Relaxed structures from a DFT study of Sc on Al's site at the antiphase boundary on (110) in AlAs (F-43m)

They can include metastable forms and reference structures, such as a clean host or a free molecule. Learned potentials proposed many of the starting structures, and made any amorphous part.

A guest at one site (Al107As108Sc), relaxed in r2SCAN:
216
Lattice="0 11.3577 0 -12.0466 0 0 0 0 36.3408" pbc="T T T"
Al -10.039 3.057 0.902
Al -6.023 3.057 0.903
Al -2.008 3.057 0.902
As -8.031 4.475 0.888
As -4.015 4.475 0.888
As 0 4.474 0.886
Al -10.039 8.736 0.903
Al -6.023 8.735 0.903
Al -2.008 8.736 0.903
As -8.031 10.153 0.887
As -4.016 10.153 0.887
As 0 10.153 0.888
Al -8.031 0.22 2.883
Al -4.016 0.22 2.883
Al 0 0.22 2.884
As -10.039 1.636 2.92
As -6.023 1.637 2.92
As -2.008 1.636 2.92
Al -8.031 5.898 2.885
Al -4.015 5.898 2.885
Al 0 5.899 2.881
As -10.039 7.315 2.92
As -6.023 7.314 2.92
As -2.008 7.315 2.92
Al -10.039 3.078 4.923
Al -6.023 3.079 4.924
Al -2.008 3.078 4.923
As -8.032 4.483 4.876
As -4.015 4.483 4.876
As 0 4.482 4.868
Al -10.039 8.758 4.922
Al -6.023 8.757 4.923
Al -2.008 8.758 4.922
As -8.03 10.162 4.873
As -4.016 10.162 4.873
As 0 10.162 4.874
As -10.038 1.541 6.883
As -6.023 1.545 6.885
As -2.009 1.541 6.883
As -10.039 7.226 6.883
As -6.023 7.223 6.884
As -2.008 7.226 6.883
Al -8.03 0.084 6.975
Al -4.017 0.084 6.975
Al 0 0.083 6.976
Al -8.032 5.766 6.976
Al -4.014 5.766 6.976
Al 0 5.765 6.965
Al 0 4.171 8.936
As -10.039 2.715 9.045
As -6.023 2.723 9.045
As -2.007 2.715 9.045
Al -8.034 4.177 8.955
Al -4.012 4.177 8.955
As -10.038 8.396 9.047
As -6.023 8.391 9.05
As -2.009 8.396 9.047
Al -8.029 9.854 8.955
Al -4.018 9.854 8.955
Al 0 9.855 8.959
Al -10.038 1.185 11.011
Al -6.023 1.194 11.008
Al -2.009 1.185 11.011
As 0 5.454 11.029
Al -6.023 6.849 11.006
Al -10.038 6.859 11.006
Al -2.009 6.859 11.006
As -8.034 5.449 11.061
As -4.013 5.449 11.061
As -8.026 11.143 11.052
As -4.021 11.143 11.052
As 0 11.139 11.059
As -10.04 2.621 13.022
As -6.023 2.624 13.022
As -2.007 2.621 13.021
Al 0 4.046 13.02
As -10.027 8.322 12.996
As -6.023 8.285 13.009
As -2.02 8.322 12.996
Al -8.014 9.718 13.034
Al -4.033 9.718 13.034
Al 0 9.722 13.05
Al -8.033 4.039 13.057
Al -4.014 4.039 13.057
As 0 5.547 14.947
Al -10.017 1.17 15.025
Al -6.023 1.2 15.039
Al -2.03 1.17 15.024
Al -10.023 6.914 15.016
Al -6.023 6.876 15.039
Al -2.024 6.914 15.016
As -8.014 11.116 15.042
As -4.033 11.116 15.042
As -8.035 5.462 15.057
As -4.011 5.462 15.057
As 0 11.136 15.054
As -9.939 2.533 17.06
As -2.108 2.533 17.06
As -6.023 2.617 17.06
Al -8.014 4.038 17.06
Al -4.033 4.038 17.06
Sc 0 4.044 17.06
As -10.038 8.301 17.06
As -6.024 8.29 17.06
As -2.009 8.301 17.06
Al -8.027 9.716 17.06
Al -4.02 9.716 17.06
Al 0 9.72 17.06
Al -10.017 1.17 19.095
Al -6.024 1.2 19.08
Al -2.03 1.17 19.095
As -8.036 5.462 19.062
As -4.012 5.462 19.062
Al -10.023 6.914 19.104
Al -6.024 6.875 19.08
Al -2.024 6.914 19.104
As -8.014 11.116 19.077
As -4.033 11.116 19.077
As 0 11.136 19.065
As 0 5.547 19.172
As -10.04 2.621 21.098
As -6.024 2.624 21.098
As -2.007 2.621 21.098
Al -8.033 4.039 21.062
Al -4.015 4.039 21.062
Al 0 4.046 21.1
As -10.027 8.322 21.123
As -6.024 8.285 21.111
As -2.02 8.322 21.123
Al -8.014 9.718 21.086
Al -4.033 9.718 21.086
Al 0 9.722 21.07
Al -10.038 1.185 23.108
Al -6.024 1.194 23.112
Al -2.009 1.185 23.108
As -8.034 5.449 23.058
As -4.013 5.449 23.058
As 0 5.454 23.091
Al -6.024 6.849 23.113
Al -10.038 6.859 23.113
Al -2.009 6.859 23.113
As -8.026 11.143 23.067
As -4.021 11.143 23.067
As 0 11.139 23.06
As -10.039 2.715 25.075
As -6.024 2.723 25.075
As -2.008 2.715 25.075
As -10.038 8.396 25.072
As -6.024 8.391 25.07
As -2.009 8.396 25.072
Al -8.035 4.177 25.164
Al -4.012 4.176 25.164
Al 0 4.171 25.184
Al -8.029 9.854 25.164
Al -4.018 9.854 25.164
Al 0 9.855 25.161
Al -8.03 0.084 27.145
Al -4.017 0.084 27.145
Al 0 0.083 27.143
Al -8.033 5.766 27.143
Al -4.015 5.766 27.143
As -10.038 1.541 27.236
As -6.024 1.545 27.235
As -2.009 1.541 27.236
Al 0 5.765 27.154
As -10.039 7.226 27.236
As -6.024 7.223 27.235
As -2.008 7.226 27.236
Al -10.039 3.077 29.197
Al -6.024 3.079 29.196
Al -2.008 3.077 29.197
As -8.032 4.483 29.244
As -4.015 4.483 29.244
Al -10.039 8.758 29.197
Al -6.024 8.757 29.197
Al -2.008 8.758 29.198
As -8.031 10.162 29.246
As -4.017 10.162 29.246
As 0 10.162 29.245
As 0 4.481 29.251
Al -8.031 0.22 31.236
Al -4.016 0.22 31.236
Al 0 0.22 31.236
As -10.039 1.636 31.2
As -6.024 1.637 31.199
As -2.008 1.636 31.2
Al -8.032 5.898 31.235
Al -4.015 5.898 31.235
Al 0 5.899 31.239
As -10.039 7.315 31.2
As -6.024 7.314 31.199
As -2.008 7.315 31.2
Al -10.039 3.057 33.217
Al -6.023 3.057 33.217
Al -2.008 3.057 33.217
As -8.031 4.475 33.232
As -4.016 4.475 33.232
As 0 4.474 33.234
Al -10.039 8.736 33.217
Al -6.023 8.735 33.217
Al -2.008 8.736 33.217
As -8.031 10.153 33.232
As -4.016 10.153 33.232
As 0 10.153 33.232
Al -8.031 0.217 35.23
Al -4.016 0.217 35.23
Al 0 0.217 35.23
As -10.039 1.636 35.23
As -6.023 1.637 35.23
As -2.008 1.636 35.23
Al -8.031 5.896 35.23
Al -4.016 5.896 35.23
Al 0 5.896 35.23
As -10.039 7.316 35.23
As -6.023 7.315 35.23
As -2.008 7.316 35.23
